Relaxed structures from a DFT study of interstitial O near the interface of SiO2 on Si3N4

They can include metastable forms and reference structures, such as a clean host or a free molecule. Learned potentials proposed many of the starting structures, and made any amorphous part.

A periodic cell (H11N81O76Si97, charge -1, net moment 1 μB), relaxed in r2SCAN:
265
Lattice="11.3 0 0 0 11.3 0 0.0291 0.0511 25.4063" pbc="T T T"
O 6.3 10.08 0.109
Si 6.881 8.566 0.225
N 1.772 6.428 0.324
Si 3.22 9.663 0.298
O 10.526 10.547 0.307
O 8.99 5.892 0.373
N 10.713 7.831 0.424
Si 9.641 2.213 0.679
O 5.008 5.871 0.767
N 4.195 8.298 0.786
O 11.097 2.908 0.903
N 1.686 9.209 0.888
Si 1.166 1.979 1.042
Si 6.143 4.755 1.082
N 3.789 11.073 1.065
N 8.322 3.062 1.295
Si 3.483 3.809 1.327
Si 5.527 10.859 1.261
Si 10.008 6.589 1.428
N 6.291 0.99 1.567
O 2.563 2.511 1.653
N 5.099 3.466 1.687
N 9.275 0.819 1.802
N 6.651 7.898 1.803
Si 10.64 11.08 1.876
N 11.195 5.472 2.003
Si 1.517 6.096 1.956
Si 7.789 1.549 2.063
N 0.685 0.843 2.196
N 2.718 4.958 2.32
Si 5.048 8.337 2.339
N 7.117 5.24 2.443
Si 1.323 9.119 2.601
Si 5.522 2.102 2.68
Si 8.04 3.844 2.815
N 11.001 9.72 2.846
N 5.229 9.974 2.771
N 9.167 7.083 2.923
Si 3.768 10.921 2.853
Si 7.419 6.889 2.967
H 10.277 9.023 2.984
N 1.517 7.469 3.095
N 7.073 2.486 3.397
H 3.677 6.77 3.433
N 4.336 1.14 3.53
Si 10.979 4.594 3.477
N 2.404 10.114 3.53
N 0.88 3.399 3.721
N 4.425 7.412 3.651
Si 0.691 1.671 3.811
N 9.479 3.83 3.764
Si 2.411 4.218 3.832
H 9.72 1.871 4.104
N 10.444 1.245 4.426
N 11.185 5.972 4.649
Si 9.693 6.726 4.588
N 6.848 7.375 4.585
N 3.607 3.445 4.689
N 1.961 1.114 4.84
Si 1.417 6.817 4.764
Si 3.539 1.806 4.918
N 2.44 5.525 4.862
Si 5.255 7.154 5.129
Si 1.913 10.703 5.114
N 8.48 5.561 5.179
H 7.349 2.5 5.284
Si 9.034 4.003 5.493
H 6.082 10.336 5.668
N 0.331 10.412 5.674
Si 10.218 0.296 5.782
N 9.289 7.807 5.883
N 8.028 2.722 6.018
N 4.892 5.683 5.999
Si 7.811 6.866 5.958
Si 3.431 4.709 6.076
N 1.879 7.699 6.205
H 10.985 4.845 6.318
N 3.17 10.18 6.251
N 8.836 10.682 6.257
N 4.206 1.54 6.49
N 5.081 8.256 6.545
N 10.266 4.198 6.624
N 5.969 10.637 6.636
Si 3.358 8.529 6.792
Si 9.271 9.122 6.962
Si 4.346 11.22 7.027
N 10.709 0.866 7.295
Si 5.787 5.315 7.434
N 7.02 6.555 7.43
Si 0.338 10.655 7.37
Si 4.377 3.017 7.457
N 2.246 5.163 7.452
Si 7.429 2.583 7.643
Si 7.629 10.875 7.617
N 6.056 3.618 7.681
Si 1.841 6.778 7.751
N 7.74 9.089 7.822
Si 6.359 8.12 7.894
N 10.765 9.315 7.975
N 1.613 0.214 8.133
N 6.692 1.087 8.166
Si 10.308 3.788 8.249
N 0.637 3.127 8.349
N 3.169 7.723 8.326
Si 0.498 1.475 8.421
N 8.941 2.769 8.522
Si 2.038 4.017 8.699
N 4.172 11.125 8.768
N 3.396 2.987 8.935
N 4.886 5.587 8.855
N 0.624 6.992 8.984
N 8.74 11.166 9.058
Si 0.256 8.638 9.314
Si 5.596 0.563 9.431
Si 9.344 1.418 9.503
Si 4.275 7.041 9.458
N 5.586 8.177 9.473
Si 2.549 11.053 9.463
N 10.253 4.895 9.56
H 5.216 4.968 9.586
N 1.707 9.593 9.899
N 11.012 1.186 9.951
H 9.399 4.85 10.096
N 1.721 4.806 10.22
Si 0.275 5.755 10.202
N 6.422 10.662 10.294
O 5.063 1.668 10.493
Si 3.555 2.299 10.526
Si 8.032 11.148 10.602
N 2.314 1.059 10.704
Si 5.828 9.174 10.845
N 8.4 1.553 10.928
N 10.9 8.717 10.899
H 8.792 7.073 11.031
N 3.837 6.529 11.059
Si 0.588 0.881 11.369
Si 2.911 5.053 11.407
Si 1.16 9.251 11.485
N 3.636 3.518 11.78
N 11.163 6.272 11.84
Si 9.972 7.562 11.755
O 6.994 8.75 11.937
N 4.431 9.216 11.927
N 8.682 10.749 12.192
Si 3.739 7.678 12.334
N 0.9 10.704 12.301
Si 9.04 1.17 12.436
N 2.014 8.055 12.439
N 10.736 1.629 12.585
O 2.221 5.466 12.835
O 5.605 4.77 12.949
Si 1.124 6.651 12.954
Si 7.409 9.964 12.98
N 6.062 11.093 13.049
Si 4.523 3.572 13.29
N 9.62 8.184 13.316
Si 4.58 10.285 13.326
H 10.15 9.036 13.476
O 8.031 1.645 13.649
O 3.227 11.162 13.552
O 5.402 2.286 13.665
N 4.651 7.091 13.768
Si 1.659 10.782 13.814
Si 6.005 6.003 13.917
O 7.46 6.777 13.898
Si 6.5 1.171 13.963
Si 0.075 1.922 14.118
O 1.185 3.093 14.171
O 0.794 6.91 14.536
Si 8.417 7.975 14.51
O 0.861 0.598 14.636
N 7.566 9.469 14.636
O 3.59 3.786 14.653
O 1.48 9.469 14.716
N 4.833 9.585 14.917
O 10.243 2.246 15.211
O 6.189 5.202 15.331
Si 4.5 7.956 15.256
Si 2.227 3.301 15.41
O 6.406 0.556 15.485
Si 1.501 8.049 15.466
Si 6.291 10.216 15.625
O 3.026 7.661 15.834
O 9.111 7.79 15.962
O 2.42 1.877 16.227
O 5.602 7.432 16.359
O 1.487 4.351 16.46
Si 6.312 6.005 16.722
Si 10.23 2.005 16.801
O 10.47 5.785 16.821
O 0.794 8.239 16.9
O 8.747 1.525 17.16
Si 9.29 6.808 17.228
O 6.188 9.971 17.242
O 0.08 0.977 17.26
O 7.805 6.139 17.349
Si 1.686 0.901 17.352
Si 0.178 4.665 17.407
O 1.962 10.577 17.477
O 10.546 3.366 17.585
O 5.463 5.142 17.754
Si 1.212 9.259 18.103
O 4.693 2.78 18.337
Si 7.976 1.784 18.545
O 7.286 3.253 18.568
O 9.677 7.517 18.649
Si 5.842 10.767 18.616
O 4.378 0.149 18.74
O 6.827 0.711 18.736
O 2.265 1.574 18.714
Si 5.804 3.903 18.716
O 11.094 9.725 18.744
O 0.575 5.118 18.895
Si 3.834 1.637 19.102
O 2.087 8.398 19.196
Si 9.982 8.849 19.539
O 9.053 1.491 19.708
O 8.561 9.579 19.764
O 6.033 9.83 19.934
O 5.73 4.585 20.172
O 3.831 6.541 20.191
Si 0.734 4.96 20.494
Si 2.503 7.454 20.471
O 3.938 2.108 20.644
O 1.84 3.794 20.693
O 1.315 6.425 20.933
Si 7.373 9.826 20.855
O 10.606 8.727 21.043
Si 4.832 5.589 21.069
Si 8.97 0.976 21.241
O 10.655 4.524 21.287
Si 3.13 3.224 21.488
O 7.668 11.308 21.499
O 10.243 0.046 21.598
O 2.886 8.429 21.716
O 8.955 2.392 22.035
O 3.98 4.526 21.956
O 5.801 6.509 21.951
O 7.284 8.678 21.997
Si 10.841 9.939 22.13
O 1.122 10.239 22.354
Si 10.051 3.524 22.462
O 2.659 2.42 22.782
Si 6.824 7.362 22.859
O 11.289 2.631 22.97
Si 2.182 9.173 22.958
O 8.104 6.44 23.257
O 10.129 9.436 23.482
Si 1.409 2.889 23.665
O 9.361 4.304 23.706
O 1.446 4.572 23.719
O 1.258 8.121 23.782
O 3.666 6.498 23.983
O 3.22 9.782 24.052
Si 8.344 5.334 24.441
N 6.118 7.73 24.371
Si 2.524 5.462 24.568
H 9.528 1.789 24.711
O 1.513 1.826 24.884
O 6.936 4.723 25.011
Si 4.708 7.107 25.107
Si 9.966 9.233 25.077
O 3.339 4.2 25.176
O 8.444 8.851 25.315
Si 1.067 7.952 25.379

A periodic cell (H11N81O76Si97, charge -2), relaxed in r2SCAN:
265
Lattice="11.3 0 0 0 11.3 0 0.0291 0.0511 25.4063" pbc="T T T"
O 6.31 10.14 0.143
Si 6.885 8.621 0.238
O 9.029 5.894 0.349
N 1.832 6.471 0.347
Si 3.23 9.73 0.323
O 10.536 10.578 0.316
N 10.738 7.857 0.406
Si 9.655 2.236 0.68
O 5.013 5.913 0.777
N 4.206 8.359 0.803
O 11.112 2.926 0.927
N 1.697 9.262 0.897
Si 1.181 1.994 1.057
Si 6.145 4.792 1.082
N 3.791 11.135 1.117
N 8.33 3.091 1.275
Si 3.502 3.816 1.332
Si 5.523 10.899 1.305
Si 10.034 6.616 1.401
N 6.284 1.026 1.63
O 2.589 2.516 1.658
N 5.113 3.501 1.727
N 9.279 0.85 1.8
N 6.646 7.949 1.811
Si 10.647 11.116 1.889
N 11.239 5.507 1.975
Si 1.563 6.125 1.972
Si 7.797 1.592 2.07
N 0.714 0.857 2.211
N 2.74 4.939 2.349
N 7.141 5.28 2.411
Si 5.05 8.391 2.374
Si 1.338 9.184 2.608
Si 5.54 2.144 2.75
Si 8.074 3.895 2.793
N 11.006 9.754 2.848
N 5.227 10.028 2.811
N 9.176 7.136 2.868
Si 3.782 11.002 2.934
Si 7.419 6.921 2.953
H 10.29 9.043 2.96
N 1.518 7.528 3.079
N 7.108 2.55 3.394
Si 11.021 4.62 3.435
H 3.64 6.84 3.431
N 2.414 10.158 3.567
N 4.338 1.248 3.669
N 0.905 3.406 3.73
N 9.536 3.868 3.703
N 4.417 7.438 3.659
Si 0.74 1.67 3.845
Si 2.417 4.204 3.877
H 9.778 1.935 4.115
N 10.476 1.262 4.399
Si 9.69 6.767 4.52
N 11.185 6.01 4.607
N 6.818 7.384 4.558
N 2.44 5.633 4.747
Si 1.379 6.897 4.738
N 1.979 1.114 4.927
N 3.443 3.472 5.037
N 8.469 5.605 5.037
H 7.526 2.52 5.13
Si 5.238 7.162 5.15
Si 3.554 1.803 5.195
Si 1.906 10.693 5.178
Si 9.105 4.112 5.434
Si 10.241 0.293 5.737
N 0.311 10.39 5.667
N 9.273 7.799 5.833
N 8.145 2.833 5.88
Si 7.799 6.86 5.899
Si 3.326 4.951 5.994
N 4.889 5.619 5.995
N 1.855 7.679 6.22
N 8.88 10.666 6.185
N 3.079 10.139 6.339
H 10.907 5.098 6.425
N 5.036 8.215 6.532
N 10.208 4.41 6.668
N 4.16 1.444 6.772
Si 3.35 8.499 6.822
Si 9.214 9.12 6.88
H 5.488 10.481 6.942
N 10.653 0.864 7.263
Si 4.22 11.093 7.264
Si 7.507 2.514 7.426
N 2.277 5.15 7.381
Si 5.805 5.24 7.431
N 7.013 6.538 7.363
Si 0.247 10.632 7.376
N 6.82 1.011 7.551
N 6.095 3.547 7.643
Si 7.828 10.994 7.629
N 7.62 9.194 7.665
Si 1.823 6.773 7.765
Si 6.318 8.116 7.826
N 10.661 9.278 7.959
N 1.501 0.19 8.144
Si 4.829 2.419 8.155
Si 10.261 3.822 8.244
N 0.585 3.141 8.266
Si 0.416 1.485 8.423
N 3.154 7.676 8.353
N 8.916 2.786 8.467
Si 1.997 4.002 8.629
N 4.884 5.515 8.826
N 3.341 3.069 8.868
N 0.557 6.931 8.94
N 3.959 10.817 8.979
N 8.716 11.213 9.103
Si 0.127 8.574 9.307
N 5.651 8.05 9.447
Si 9.243 1.497 9.538
Si 4.293 6.974 9.451
Si 2.341 10.995 9.513
H 5.189 4.892 9.563
N 10.206 4.874 9.599
N 5.081 1.8 9.79
N 10.899 1.265 9.944
N 1.522 9.534 9.891
Si 5.035 0.176 10.179
H 9.431 4.686 10.217
N 1.711 4.795 10.159
Si 0.251 5.712 10.209
N 6.41 10.519 10.305
Si 3.499 2.295 10.438
N 2.113 1.157 10.586
Si 7.942 11.177 10.613
N 10.779 8.597 10.901
Si 5.93 8.977 10.862
N 8.29 1.59 10.953
N 3.837 6.461 11.042
H 8.725 6.872 11.15
Si 0.499 0.921 11.346
Si 2.911 4.996 11.364
Si 1.032 9.196 11.488
O 4.277 0.228 11.62
N 3.641 3.461 11.744
Si 9.911 7.431 11.804
N 11.16 6.19 11.854
N 4.516 9.051 11.872
O 7.112 8.659 11.962
N 0.806 10.694 12.248
N 8.702 10.755 12.158
Si 3.733 7.617 12.325
Si 9.003 1.174 12.434
N 1.979 8.018 12.416
N 10.685 1.668 12.574
O 2.223 5.405 12.794
Si 1.13 6.588 12.946
O 5.591 4.725 12.972
Si 7.479 9.919 12.996
Si 4.522 10.467 12.982
N 6.185 11.049 13.086
Si 4.518 3.508 13.263
N 9.61 8.062 13.364
O 5.408 2.228 13.63
H 10.243 8.823 13.594
O 8.063 1.661 13.687
O 3.084 10.955 13.674
N 4.586 7.026 13.78
Si 1.51 10.71 13.802
Si 6.537 1.143 13.97
Si 5.939 5.961 13.959
O 7.401 6.735 13.979
Si 0.039 1.93 14.106
O 1.185 3.066 14.134
O 0.808 6.803 14.538
O 0.761 0.575 14.618
O 3.583 3.718 14.633
Si 8.392 7.924 14.553
O 1.099 9.404 14.668
N 7.625 9.447 14.657
N 4.869 9.609 14.779
O 10.265 2.324 15.24
Si 4.48 8.04 15.185
Si 2.211 3.262 15.383
O 6.106 5.165 15.381
Si 1.42 8.027 15.432
O 6.428 0.567 15.501
Si 6.261 10.213 15.538
O 2.978 7.821 15.752
O 9.115 7.744 15.997
O 2.379 1.837 16.208
O 5.517 7.438 16.345
O 1.469 4.317 16.44
Si 6.229 6.029 16.735
Si 10.24 1.998 16.813
O 10.398 5.7 16.86
O 0.782 8.145 16.919
O 8.739 1.554 17.142
O 0.05 0.914 17.246
O 6.158 9.965 17.185
Si 1.659 0.851 17.326
Si 9.242 6.758 17.257
Si 0.18 4.632 17.415
O 7.73 6.148 17.371
O 1.94 10.526 17.447
O 10.609 3.304 17.673
O 5.399 5.179 17.804
Si 1.205 9.203 18.081
O 4.652 2.793 18.347
Si 7.947 1.791 18.514
O 7.246 3.257 18.548
Si 5.831 10.755 18.549
O 4.37 0.145 18.716
O 6.815 0.704 18.704
O 2.239 1.53 18.693
Si 5.769 3.914 18.717
O 9.651 7.461 18.686
O 11.09 9.669 18.736
O 0.611 5.142 18.882
Si 3.806 1.62 19.084
O 2.095 8.386 19.203
Si 9.974 8.813 19.537
O 9.023 1.506 19.687
O 8.565 9.568 19.755
O 6.031 9.83 19.886
O 5.729 4.57 20.194
O 3.842 6.548 20.222
Si 0.742 4.972 20.481
Si 2.512 7.462 20.485
O 3.901 2.083 20.636
O 1.834 3.796 20.695
Si 7.358 9.831 20.818
O 1.325 6.428 20.95
Si 4.838 5.582 21.086
O 10.598 8.72 21.051
Si 8.962 0.977 21.211
O 10.657 4.532 21.268
Si 3.123 3.217 21.481
O 7.661 11.309 21.474
O 10.24 0.049 21.569
O 2.893 8.451 21.728
O 8.968 2.387 22.021
O 3.976 4.516 21.963
O 5.803 6.495 21.984
O 7.255 8.693 21.975
Si 10.838 9.948 22.116
Si 10.047 3.535 22.441
O 1.119 10.253 22.351
O 2.652 2.434 22.789
Si 6.816 7.391 22.864
O 11.291 2.67 22.983
Si 2.196 9.209 22.967
O 8.107 6.485 23.268
O 10.132 9.469 23.484
Si 1.413 2.919 23.676
O 9.335 4.32 23.67
O 1.463 4.601 23.749
O 1.289 8.149 23.799
O 3.692 6.53 23.991
O 3.22 9.841 24.068
Si 8.345 5.357 24.429
N 6.121 7.786 24.378
Si 2.556 5.49 24.581
H 9.563 1.815 24.71
O 1.518 1.856 24.895
O 6.933 4.76 25.006
Si 4.716 7.16 25.125
Si 9.98 9.265 25.079
O 3.372 4.224 25.185
O 8.456 8.887 25.334
Si 1.1 7.989 25.396

A periodic cell (H11N81O76Si97, charge -2), relaxed in r2SCAN:
265
Lattice="11.3 0 0 0 11.3 0 0.0291 0.0511 25.4063" pbc="T T T"
O 6.285 10.141 0.136
Si 6.862 8.625 0.243
N 1.787 6.477 0.325
Si 3.204 9.727 0.31
O 10.482 10.59 0.345
O 8.99 5.918 0.363
N 10.706 7.868 0.42
Si 9.623 2.252 0.698
O 4.991 5.925 0.771
N 4.179 8.361 0.806
O 11.076 2.953 0.919
N 1.661 9.273 0.872
Si 1.138 2.013 1.066
Si 6.123 4.805 1.081
N 3.762 11.144 1.079
N 8.294 3.107 1.279
Si 3.472 3.827 1.301
Si 5.493 10.913 1.285
Si 10.005 6.62 1.419
N 6.26 1.042 1.593
O 2.558 2.531 1.64
N 5.083 3.515 1.695
N 9.25 0.876 1.842
N 6.633 7.967 1.824
Si 10.607 11.131 1.915
N 11.204 5.506 1.976
Si 1.523 6.136 1.953
Si 7.76 1.606 2.072
N 0.651 0.893 2.23
N 2.709 4.96 2.303
N 7.107 5.291 2.424
Si 5.03 8.408 2.374
Si 1.3 9.198 2.588
Si 5.504 2.159 2.705
Si 8.036 3.902 2.804
N 5.186 10.05 2.792
N 9.158 7.106 2.905
N 10.973 9.768 2.877
Si 3.731 11.019 2.89
Si 7.404 6.932 2.969
H 10.258 9.056 2.984
N 1.481 7.542 3.058
N 7.056 2.56 3.388
Si 10.982 4.615 3.439
H 3.655 6.845 3.465
N 2.351 10.201 3.522
N 4.3 1.264 3.594
N 0.882 3.426 3.708
N 9.492 3.856 3.718
N 4.428 7.459 3.672
Si 2.388 4.237 3.827
Si 0.69 1.701 3.87
H 9.708 1.838 4.165
N 10.47 1.291 4.531
N 11.184 5.98 4.611
Si 9.681 6.706 4.56
N 6.852 7.373 4.591
N 2.439 5.665 4.698
Si 1.358 6.908 4.718
N 1.976 1.161 4.878
N 3.456 3.522 4.942
Si 3.536 1.862 5.087
N 8.472 5.55 5.145
H 7.411 2.488 5.162
Si 5.259 7.189 5.161
Si 1.876 10.746 5.156
Si 9.067 4.004 5.472
N 0.361 10.565 5.849
Si 10.268 0.37 5.932
N 8.077 2.694 5.911
Si 3.316 4.967 5.939
N 9.332 7.759 5.87
H 5.609 10.702 5.936
N 4.869 5.651 5.999
Si 7.822 6.857 5.958
N 1.849 7.679 6.196
N 3.096 10.119 6.194
N 8.917 10.637 6.21
H 10.958 4.898 6.38
N 5.06 8.264 6.526
N 4.228 1.492 6.603
N 10.264 4.208 6.634
Si 4.445 11.075 6.747
Si 3.353 8.507 6.789
Si 9.381 9.091 6.91
N 2.259 5.105 7.326
Si 5.796 5.215 7.41
N 6.992 6.505 7.392
N 10.581 0.869 7.536
Si 7.466 2.448 7.505
N 6.056 3.506 7.554
N 7.661 9.072 7.608
Si 0.362 10.84 7.588
Si 7.887 10.802 7.618
Si 1.826 6.739 7.718
N 6.773 0.811 7.787
Si 6.308 8.087 7.839
N 10.829 9.322 7.977
Si 4.678 2.503 8.055
Si 10.281 3.673 8.242
N 1.741 0.26 8.336
N 3.194 7.598 8.285
N 8.899 2.668 8.436
N 0.596 3.069 8.389
N 4.429 10.64 8.408
Si 1.975 4.017 8.628
N 3.236 2.963 8.841
N 4.896 5.466 8.832
N 0.562 6.916 8.887
N 8.772 10.948 9.06
Si 5.662 0.327 9.167
Si 9.531 1.184 9.167
Si 0.969 1.598 9.164
Si 0.32 8.582 9.278
Si 2.892 10.723 9.317
Si 4.311 6.942 9.444
N 5.623 8.08 9.462
N 5.145 1.847 9.601
N 10.231 4.807 9.56
H 5.239 4.864 9.575
N 1.847 9.412 9.826
N 10.958 0.911 10.021
H 9.399 4.742 10.129
N 1.776 4.887 10.116
Si 0.259 5.7 10.161
N 6.435 10.617 10.275
Si 3.49 2.074 10.429
O 3.497 0.283 10.575
Si 8.04 11.162 10.569
N 8.467 1.51 10.746
N 1.733 1.921 10.727
Si 5.868 9.114 10.821
N 10.994 8.721 10.877
H 8.86 7.127 10.96
N 3.904 6.452 11.05
Si 2.963 4.95 11.337
Si 1.259 9.271 11.43
Si 0.49 0.994 11.476
N 3.773 3.44 11.682
Si 10.034 7.582 11.716
N 11.187 6.257 11.796
O 7.042 8.716 11.917
N 4.487 9.135 11.924
N 1.018 10.76 12.23
N 8.676 10.767 12.166
Si 8.981 1.214 12.317
Si 3.784 7.609 12.314
N 2.069 8.031 12.418
N 10.635 1.654 12.639
O 2.24 5.397 12.754
Si 1.174 6.614 12.891
Si 7.432 9.952 12.944
O 5.67 4.709 12.979
N 6.071 11.061 13.019
Si 4.537 3.529 13.226
N 9.657 8.175 13.288
Si 4.598 10.245 13.286
O 7.971 1.708 13.533
H 10.17 9.037 13.455
O 3.265 11.132 13.584
O 5.344 2.221 13.674
N 4.678 7.029 13.776
Si 1.683 10.793 13.781
Si 6.494 1.152 13.914
Si 6.04 5.955 13.927
O 7.493 6.742 13.901
Si 0.023 1.927 14.136
O 1.125 3.109 14.195
O 0.843 6.874 14.486
Si 8.447 7.958 14.475
O 0.857 0.604 14.598
O 3.574 3.769 14.594
N 7.597 9.449 14.608
O 1.443 9.471 14.674
N 4.87 9.554 14.889
Si 4.523 7.934 15.235
O 10.213 2.239 15.253
O 6.459 0.538 15.444
Si 2.225 3.302 15.376
O 6.225 5.187 15.364
Si 1.512 8.043 15.407
Si 6.321 10.2 15.583
O 3.036 7.682 15.805
O 9.135 7.773 15.94
O 2.419 1.877 16.21
O 5.603 7.427 16.373
O 1.514 4.351 16.465
Si 6.328 6.013 16.736
Si 10.241 2.002 16.833
O 10.477 5.769 16.827
O 0.808 8.232 16.858
O 8.755 1.535 17.195
Si 9.306 6.81 17.217
O 6.21 9.989 17.218
Si 1.697 0.897 17.329
O 0.087 0.959 17.268
Si 0.205 4.662 17.405
O 7.818 6.156 17.374
O 1.979 10.572 17.457
O 10.589 3.354 17.622
O 5.479 5.164 17.785
Si 1.222 9.248 18.061
O 4.699 2.798 18.365
Si 7.975 1.799 18.566
O 7.29 3.269 18.604
O 9.696 7.525 18.644
Si 5.853 10.774 18.588
O 4.39 0.159 18.734
O 2.272 1.57 18.699
Si 5.808 3.921 18.74
O 11.113 9.72 18.726
O 6.829 0.724 18.752
O 0.595 5.14 18.893
Si 3.834 1.641 19.103
O 2.087 8.392 19.176
Si 9.999 8.859 19.529
O 9.054 1.511 19.729
O 8.578 9.59 19.765
O 6.045 9.834 19.909
O 5.73 4.599 20.202
O 3.826 6.554 20.206
Si 0.728 4.978 20.491
Si 2.496 7.47 20.467
O 3.911 2.106 20.654
O 1.823 3.804 20.706
Si 7.376 9.838 20.84
O 1.31 6.441 20.942
O 10.616 8.756 21.045
Si 4.823 5.603 21.087
Si 8.964 0.992 21.256
O 10.642 4.545 21.279
Si 3.114 3.232 21.496
O 7.666 11.316 21.5
O 10.243 0.073 21.614
O 2.875 8.459 21.707
O 3.965 4.535 21.966
O 5.78 6.529 21.978
O 7.269 8.698 21.989
O 8.941 2.408 22.051
Si 10.844 9.965 22.136
O 1.124 10.272 22.36
Si 10.033 3.552 22.459
O 2.64 2.444 22.8
Si 6.803 7.4 22.872
O 11.275 2.671 22.978
Si 2.184 9.203 22.959
O 8.087 6.483 23.266
O 10.136 9.477 23.498
Si 1.391 2.925 23.68
O 9.334 4.338 23.693
O 1.432 4.609 23.733
O 1.26 8.149 23.78
O 3.664 6.547 23.984
O 3.218 9.819 24.056
Si 8.327 5.369 24.439
N 6.1 7.789 24.382
Si 2.524 5.504 24.564
H 9.527 1.807 24.734
O 1.477 1.863 24.901
O 6.912 4.771 25.006
Si 4.689 7.169 25.123
Si 9.952 9.275 25.092
O 3.347 4.235 25.154
O 8.427 8.89 25.314
Si 1.062 7.996 25.379
